Relaxed structures: amorphous Si58Na22Al20 oxide

A learned potential made each cell by melting and quenching, and DFT then relaxed it at 0 K.

A cell of the glass, with its volume free (Al8Na8O60Si22), relaxed in r2SCAN+rVV10:
98
Lattice="10.9794 0 0 0 10.9794 0 0 0 10.9794" pbc="T T T"
O 1.816 2.635 0.142
Al 3.094 1.452 0.191
Na 5.411 9.889 0.196
O 8.813 2.472 0.376
O 5.463 5.395 0.502
Al 3.78 5.779 0.784
O 0.406 4.682 1.025
O 1.212 7.735 1.342
Si 1.561 3.677 1.394
Na 10.163 6.463 1.616
O 7.702 4.38 1.74
O 3.063 4.378 1.771
Si 6.46 5.522 1.798
O 7.076 7.019 1.845
O 3.294 1.155 1.88
Si 8.246 2.843 1.882
O 7.019 1.753 2.06
O 6.859 9.978 2.081
O 3.663 9.549 2.185
Na 4.951 2.858 2.274
O 3.566 6.789 2.298
Al 2.516 8.218 2.414
O 1.215 2.778 2.727
O 9.526 2.438 2.801
Si 3.734 0.016 2.891
Si 6.754 0.369 2.927
Al 7.047 8.412 2.893
O 5.514 5.128 3.031
Al 3.775 5.26 3.333
O 5.192 0.527 3.436
Si 10.95 2.163 3.513
O 0.219 0.525 3.733
O 8.684 8.327 3.659
O 1.471 8.92 3.686
O 7.703 0.433 4.21
O 2.792 0.112 4.263
O 5.912 8.56 4.27
Si 1.311 10.401 4.305
O 7.488 3.293 4.466
O 4.088 3.835 4.557
O 2.487 5.681 4.571
O 7.508 6.207 4.743
O 10.871 2.944 4.934
Si 8.439 7.461 4.998
Na 9.326 10.237 5.072
Al 7.781 1.83 5.295
Na 4.283 1.708 5.422
Na 1.183 7.296 5.43
Al 7.272 4.659 5.483
Si 3.076 4.543 5.585
O 9.864 6.895 5.615
Si 6.145 8.838 5.83
O 0.71 10.06 5.786
O 2.179 3.296 6.146
O 7.78 8.544 6.077
O 9.173 1.321 6.249
Si 0.587 3.416 6.299
O 5.586 10.31 6.294
O 6.446 1.753 6.42
O 8.718 4.556 6.584
O 0.309 4.997 6.655
Si 9.812 5.687 6.736
O 6.154 4.814 6.814
O 3.563 5.321 6.927
O 5.39 7.881 6.908
Si 6.241 0.438 7.308
Si 0.72 9.882 7.398
O 0.159 2.494 7.547
Si 9.946 1.368 7.632
O 0.26 8.346 7.715
Si 4.907 5.027 7.771
O 2.219 10.18 7.898
O 7.576 10.746 7.884
O 10.625 10.915 7.985
O 9.504 6.416 8.164
O 5.192 0.952 8.477
Si 5.347 7.864 8.54
O 4.697 3.646 8.612
Na 7.613 4.786 8.715
O 5.213 6.256 8.815
Si 10.256 7.689 8.887
O 9.25 1.866 8.997
O 4.093 8.74 9.093
O 6.563 8.552 9.342
Si 2.836 9.717 9.341
Al 7.852 9.743 9.285
Si 5.312 2.348 9.357
O 9.283 8.796 9.446
O 6.911 2.617 9.588
O 1.701 8.827 10.042
Si 8.115 1.643 10.142
Na 10.872 3.365 10.116
O 0.084 6.907 10.063
O 3.169 10.947 10.283
O 7.717 0.118 10.448
O 2.721 6.397 10.554
O 4.628 2.179 10.782
Si 1.476 7.391 10.773

A cell of the glass, with its volume free (Al7Na9O61Si23), relaxed in r2SCAN+rVV10:
100
Lattice="11.2619 0 0 0 11.2619 0 0 0 11.2619" pbc="T T T"
Si 5.332 4.486 0.103
O 4.367 8.111 0.094
Si 8.874 9.251 0.2
O 6.697 5.342 0.27
O 4.135 5.54 0.417
Si 3.315 6.899 0.426
O 10.377 8.986 0.645
Al 8.376 5.054 0.665
Na 0.062 6.792 0.685
Al 0.143 10.398 1.031
O 5.268 3.26 1.141
Na 6.453 7.426 1.148
O 4.253 10.525 1.109
O 1.737 9.706 1.163
O 7.99 9.73 1.498
O 8.992 6.424 1.608
O 8.477 3.658 1.682
Na 7.044 1.655 1.866
O 2.781 7.024 1.95
Si 2.956 10.243 2.041
O 2.6 3.099 2.206
O 11.093 3.517 2.189
Al 4.287 2.886 2.541
O 9.252 1.472 2.657
Si 9.589 3.049 2.669
O 2.522 0.32 2.826
O 11.187 10.968 2.889
Si 1.243 3.331 3.022
O 11.151 6.519 3.099
Si 9.56 6.838 3.059
Si 8.033 9.315 3.069
O 5.187 1.413 3.191
O 3.363 9.198 3.241
O 6.702 8.416 3.323
O 9.369 8.431 3.298
Si 3.198 7.589 3.411
Si 1.182 0.44 3.743
Al 9.642 0.252 3.814
O 0.895 2.013 3.927
O 1.474 4.624 3.963
O 4.633 7.056 3.984
O 8.158 10.593 3.997
O 4.84 3.63 4.122
O 9.39 3.518 4.226
O 8.773 6.135 4.254
Si 0.85 6.054 4.365
O 2.06 7.152 4.443
Si 5.539 2.215 4.567
Si 5.828 7.989 4.662
O 7.136 2.308 4.876
Na 3.756 10.65 5.22
O 1.455 11.021 5.152
O 10.151 0.504 5.431
Si 8.369 3.223 5.455
O 6.716 6.949 5.557
O 5.332 9.164 5.574
Na 5.095 5.184 5.731
O 0.082 6.022 5.723
Si 8.133 6.156 5.731
O 4.834 1.507 5.859
O 7.68 4.604 5.993
Na 7.202 10.205 6.523
Al 1.33 0.516 6.735
O 2.349 1.948 6.688
O 9.151 2.528 6.666
Si 9.672 0.981 6.912
O 9.036 6.71 6.933
Si 3.889 2.061 7.101
Al 10.7 6.097 7.305
O 4.351 3.594 7.373
O 2.336 10.64 7.616
O 8.543 0.215 7.682
Na 4.816 8.196 7.652
O 11.14 0.884 7.781
O 5.183 6.002 8.011
O 10.359 4.598 8.089
O 6.898 8.781 8.297
O 4.235 1.063 8.359
O 0.685 6.76 8.384
Si 4.377 4.75 8.551
Na 7.441 6.34 8.808
Si 3 0.103 8.895
O 2.817 5.11 8.898
Si 1.528 5.91 9.449
Si 10.432 4.196 9.63
O 1.957 1.04 9.665
Al 0.235 1.178 9.703
Na 8.533 1.218 9.687
Si 7.282 9.292 9.708
O 10.479 2.596 9.831
O 5.106 4.016 9.831
O 3.59 10.133 9.789
O 8.525 10.294 10.226
O 0.533 4.908 10.281
O 9.18 4.868 10.418
O 6.052 9.939 10.578
O 2.07 6.916 10.667
O 7.948 8.067 10.719
Si 4.531 9.71 10.999
O 10.991 0.252 11.076

A cell of the glass, with its volume free (Al8Na8O60Si22), relaxed in r2SCAN+rVV10:
98
Lattice="11.2104 0 0 0 11.2104 0 0 0 11.2104" pbc="T T T"
O 4.914 10.107 -0.001
Na 0.814 2.744 0.05
O 10.99 10.768 0.129
Si 6.452 10.154 0.472
Si 10.809 9.194 0.746
Si 3.694 9.281 0.735
O 6.862 8.645 0.899
O 9.214 9.271 0.972
Al 6.697 3.373 1.186
Si 2.665 0.835 1.289
O 4.994 3.762 1.298
O 1.822 6.448 1.288
O 7.793 4.67 1.418
O 4.333 8.082 1.576
O 3.042 10.467 1.674
O 1.164 1.168 1.853
Si 8.159 8.469 1.88
O 6.718 11.034 1.851
O 8.764 6.988 2.106
Al 11.142 0.043 2.236
O 2.531 4.084 2.186
O 0.226 9.533 2.2
O 9.439 0.935 2.342
O 3.702 1.661 2.254
Si 3.945 3.272 2.392
O 7.11 2.307 2.52
Si 7.689 0.857 2.602
Si 2.348 5.682 2.573
Si 7.784 5.755 2.565
O 6.305 6.444 2.667
Si 4.925 7.268 2.852
O 3.773 6.188 3.169
O 7.911 9.084 3.343
Na 4.452 10.89 3.691
O 4.44 3.453 3.928
O 1.422 5.781 3.941
O 8.365 5.262 3.998
O 5.164 8.376 3.986
O 10.914 0.265 4.139
Si 9.564 1.196 4.064
O 8.058 0.554 4.215
Na 9.558 7.605 4.528
Al 6.713 8.955 4.62
O 9.601 2.642 4.67
Al 8.46 3.915 5.049
O 3.661 1.273 5.195
Si 3.651 2.878 5.225
O 2.198 3.595 5.27
Si 1.456 5.03 5.382
O 6.916 3.268 5.534
O 6.042 10.296 5.502
O 1.746 10.435 5.6
Si 0.135 10.556 5.574
O 11.1 4.688 5.681
O 7.476 7.773 5.698
O 10.438 9.296 5.656
O 5.862 5.678 6.098
Na 7.021 1.031 6.259
Al 2.925 0.263 6.414
O 4.461 3.394 6.541
Si 5.897 4.102 6.471
Na 2.822 8.359 6.5
O 10.883 0.551 6.631
O 1.965 5.874 6.701
O 8.928 4.433 6.841
Si 6.548 7.012 6.776
Al 5.523 9.771 7.101
Si 10.573 4.393 7.181
O 5.388 8.014 7.27
O 2.079 1.429 7.401
O 3.941 10.459 7.386
Si 0.513 1.472 7.677
O 11.059 2.961 7.744
Na 10.083 8.702 7.832
O 1.018 8.058 7.859
O 6.511 4.036 7.991
O 7.572 6.42 7.973
O 6.933 10.225 8.032
O 10.968 5.634 8.111
Si 1.196 6.513 8.106
Si 7.905 4.846 8.192
O 7.851 1.423 8.577
Si 7.796 11.082 9.032
O 0.402 0.789 9.159
O 9.384 10.595 9.19
O 8.709 4.2 9.39
Na 2.625 10.725 9.419
O 1.872 6.187 9.547
Al 8.245 2.563 9.9
Si 10.344 0.379 10.081
Na 4.619 2.574 10.365
O 9.673 1.743 10.598
O 7.279 10.91 10.558
O 6.848 2.611 10.877
Al 1.662 7.253 10.938
O 2.684 8.717 10.85
O 2.803 1.273 10.98
O 0.077 8.025 11.021

A cell of the glass, with its volume free (Al8Na8O60Si22), relaxed in r2SCAN+rVV10:
98
Lattice="11.1422 0 0 0 11.1422 0 0 0 11.1422" pbc="T T T"
Si 10.642 5.294 0.008
O 0.132 3.85 0.273
Si 3.844 6.2 0.341
Na 0.4 8.849 0.405
Si 8.372 10.982 0.503
O 2.366 5.686 0.64
O 7.809 7.37 0.644
O 9.035 1.308 0.811
O 6.63 3.045 0.769
O 4.842 5 0.758
O 4.117 7.643 1.043
O 4.271 10.613 1.025
O 10.925 6.438 1.136
O 6.9 0.254 1.183
O 8.953 9.675 1.284
Al 7.517 1.901 1.654
Si 7.961 8.431 1.831
Al 1.306 6.235 1.943
Al 5.633 10.453 2.083
Na 10.746 2.618 2.271
O 1.756 7.971 2.253
O 6.548 9 2.275
Si 3.388 7.935 2.483
O 1.365 5.045 3.179
O 8.758 7.931 3.195
O 7.782 2.098 3.317
O 3.676 6.611 3.306
O 3.882 9.241 3.285
O 5.327 0.114 3.63
O 0.278 1.158 3.962
O 2.453 2.78 4.029
Na 1.101 9.431 4.081
O 2.671 0.13 4.283
Si 4.104 10.505 4.319
Si 2.004 4.3 4.429
Si 1.712 1.422 4.569
Si 7.565 2.803 4.744
Si 9.254 7.662 4.674
O 6.31 3.804 4.805
O 9.753 6.137 4.843
O 9.016 3.646 4.931
Al 3.69 6.659 5.026
O 10.42 8.719 5.306
O 3.091 5.036 5.385
O 0.732 4.131 5.458
O 2.601 8.022 5.53
O 5.33 6.648 5.553
Na 10.034 1.472 5.708
Si 9.199 4.966 5.84
Al 6.065 5.137 5.878
O 4.27 9.982 5.87
O 7.674 1.803 6.02
O 8.345 7.963 6.043
O 1.612 1.55 6.217
O 7.768 5.386 6.476
Si 3.148 9.053 6.654
Si 9.654 8.649 6.816
Si 0.643 4.638 6.973
O 10.181 4.76 7.133
Na 6.336 7.943 7.14
O 1.308 6.058 7.435
O 2.108 9.921 7.539
O 9.034 9.952 7.509
O 5.71 4.84 7.602
Si 2.055 2.082 7.669
O 3.957 8.022 7.689
Al 7.675 2.044 7.755
O 3.67 2.281 7.833
O 1.449 3.597 7.921
Na 3.562 4.866 7.886
O 10.595 7.863 7.862
O 9.163 1.23 8.341
Si 7.173 5.028 8.311
O 8.008 3.639 8.381
O 6.189 1.546 8.48
Si 0.598 6.966 8.598
O 1.433 1.22 8.834
O 7.769 6.507 8.783
Si 9.373 10.855 8.847
Si 4.733 1.838 9.013
Al 1.358 10.641 9.011
Si 3.454 7.901 9.228
O 1.792 7.873 9.278
O 10.81 10.358 9.35
O 11.136 6.018 9.718
O 4.128 0.568 9.776
O 3.959 6.477 9.845
O 4.187 9.118 9.956
Na 9.543 2.885 10.085
O 4.644 3.113 10.086
O 6.575 4.959 10.069
O 8.307 10.608 10.069
Al 7.853 6.199 10.536
O 2.056 10.348 10.612
Si 3.669 10.472 10.717
O 9.065 5.055 10.94
Na 2.234 3.417 11.023
Si 5.709 3.958 11.013

A cell of the glass, with its volume free (Al7Na9O59Si22), relaxed in r2SCAN+rVV10:
97
Lattice="10.9583 0 0 0 10.9583 0 0 0 10.9583" pbc="T T T"
Si 2.709 8.548 0.108
O 5.956 5.585 0.333
O 10.414 0.253 0.425
Si 7.423 6.42 0.388
O 4.4 3.363 0.536
O 7.298 3.384 0.727
O 4.044 9.099 0.74
O 1.646 3.066 0.76
Si 5.714 4.129 1.038
Na 6.186 9.56 0.997
Si 8.987 0.085 1.093
O 0.594 5.402 1.239
Na 3.257 0.178 1.289
O 2.076 7.503 1.278
Si 0.546 3.803 1.695
O 9.962 3.412 1.757
O 8.015 6.487 1.866
Na 4.474 7.045 1.853
O 8.911 9.602 1.862
Si 0.928 6.73 2.119
O 8.448 1.136 2.175
Al 8.433 2.85 2.284
O 10.612 7.698 2.278
O 5.525 4.39 2.594
O 6.12 8.263 2.894
Si 9.835 8.905 2.958
O 1.138 3.668 3.193
Al 7.411 7.184 3.298
O 4.62 10.728 3.523
O 1.335 6.243 3.606
O 7.667 3.243 3.794
O 10.777 9.86 3.821
Al 6.437 4.47 4.073
O 8.698 8.358 4.059
Al 5.45 9.312 4.076
O 1.846 0.47 4.22
Si 1.427 4.773 4.327
O 7.084 6 4.449
Na 6.496 1.362 4.531
Al 3.53 0.562 4.624
O 4.095 2.163 4.791
O 2.966 4.649 4.755
Si 1.066 10.166 4.808
O 2.072 8.877 4.91
O 6.802 9.96 5.071
O 4.603 8.291 5.241
Si 3.948 3.592 5.487
O 5.394 4.294 5.492
O 0.377 4.504 5.509
Si 8.092 9.11 5.488
Si 3.327 8.963 5.962
Na 8.351 3.365 6.072
Na 5.741 6.495 6.237
O 3.654 10.578 6.179
O 7.792 7.741 6.294
O 9.081 10.063 6.313
O 0.609 10.35 6.37
O 6.577 2.108 6.803
O 9.329 5.465 6.794
O 10.342 7.927 6.88
O 3.216 3.379 6.962
Si 10.784 4.646 7.049
Na 5.781 10.83 7.103
Si 9.018 7.009 7.19
Si 10.403 9.543 7.19
O 3.026 8.25 7.378
O 10.228 3.108 7.477
Na 2.537 1.15 8.048
O 0.789 5.316 8.049
O 3.854 5.791 7.951
Si 6.345 2.614 8.286
Si 3.66 4.223 8.289
O 5.4 7.793 8.43
Si 3.855 7.348 8.456
O 8.862 1.094 8.649
O 8.362 7.192 8.615
O 7.226 9.871 8.599
O 5.059 3.519 8.654
O 10.498 9.78 8.75
Si 10.114 2.151 8.813
O 7.497 3.617 8.905
Al 7.003 8.188 9.042
O 0.497 1.308 9.081
O 6.314 1.271 9.244
Si 7.622 0.288 9.328
O 2.725 3.99 9.586
O 3.029 7.446 9.853
Na 1.24 5.812 10.021
Al 0.379 10.707 9.992
O 9.672 3.091 10.105
O 3.127 1.366 10.3
Si 8.274 3.884 10.288
O 8.475 5.443 10.557
O 1.648 9.66 10.606
Si 2.978 2.852 10.77
O 7.054 7.861 10.757
O 7.823 10.93 10.905

A cell of the glass, with its volume free (Al8Na8O60Si22), relaxed in r2SCAN+rVV10:
98
Lattice="11.224 0 0 0 11.224 0 0 0 11.224" pbc="T T T"
O 0.257 3.239 0.148
O 6.369 0.755 0.161
O 7.456 6.135 0.204
O 1.11 7.255 0.242
Si 1.742 2.643 0.278
O 5.615 8.606 0.309
O 9.053 2.2 0.456
Na 5.282 6.392 0.663
O 9.59 7.398 0.786
Na 1.897 10.8 0.81
O 9.534 4.823 0.949
Si 10.076 3.312 0.971
Si 11.112 7.803 1.15
Na 4.922 2.173 1.317
Si 8.641 6.136 1.269
O 0.061 9.402 1.319
Na 7.065 9.926 1.338
O 2.11 1.858 1.605
O 10.475 3.196 2.544
O 0.123 6.981 2.541
Al 10.503 10.138 2.713
O 10.628 0.605 2.821
O 8.12 6.151 2.825
O 8.802 9.799 2.822
O 2.704 10.984 2.973
O 4.019 2.763 3.313
Al 2.59 1.554 3.407
Si 10.832 1.987 3.567
O 2.198 8.295 3.557
Na 10.301 5.142 3.822
Si 0.647 7.795 3.855
Si 2.772 9.785 4.03
O 11.044 9.146 4.052
O 1.07 2.117 4.172
Si 8.372 9.507 4.341
O 6.781 9.873 4.275
Al 7.539 6.631 4.459
O 4.257 9.358 4.477
O 5.934 7.388 4.738
O 9.767 2.398 4.768
Si 4.291 2.631 4.931
O 0.494 6.615 4.938
O 8.542 8.001 4.88
Na 3.734 6.735 5.059
Si 5.694 8.985 5.085
O 3.281 1.408 5.191
O 1.926 10.244 5.34
O 5.787 2.301 5.384
O 9.084 10.457 5.474
O 3.797 4.048 5.736
O 7.885 5.484 5.733
Si 9.45 2.319 6.325
Na 1.446 1.121 6.352
O 2.242 7.911 6.519
O 8.068 1.347 6.589
Al 0.98 6.644 6.6
O 5.766 9.4 6.643
Si 2.051 9.501 6.777
Si 9.08 11.22 6.866
O 10.351 1.081 6.983
Al 6.422 2.07 6.974
O 9.34 3.736 7.024
O 1.654 5.092 6.961
Si 3.153 4.562 7.136
Na 8.656 7.656 7.108
Si 7.96 4.706 7.173
O 6.766 3.688 7.487
O 10.869 7.301 7.549
O 0.579 9.781 7.488
O 4.016 5.884 7.623
O 3.16 10.296 7.602
Al 4.864 10.404 7.744
O 5.49 0.862 7.893
O 8.743 10.268 8.087
O 3.216 3.37 8.251
O 8.216 5.768 8.36
Si 0.148 8.535 8.452
O 4.636 8.266 8.934
Si 4.445 6.629 8.992
O 1.55 8.066 9.085
O 7.391 1.416 9.299
O 7.859 8.249 9.447
O 5.772 6.012 9.565
O 10.376 8.989 9.619
Si 8.829 9.518 9.585
O 5.127 10.553 9.616
Si 5.868 0.932 9.727
Si 3.298 2.731 9.72
Al 7.423 6.551 9.718
O 4.73 2.088 10.03
O 2.072 1.687 10.136
O 3.309 6.512 10.201
Si 4.708 9.122 10.378
Si 2.256 7.727 10.465
O 8.635 10.577 10.765
Al 8.075 1.03 10.881
O 3.105 9.078 10.898
O 2.935 3.718 11.01
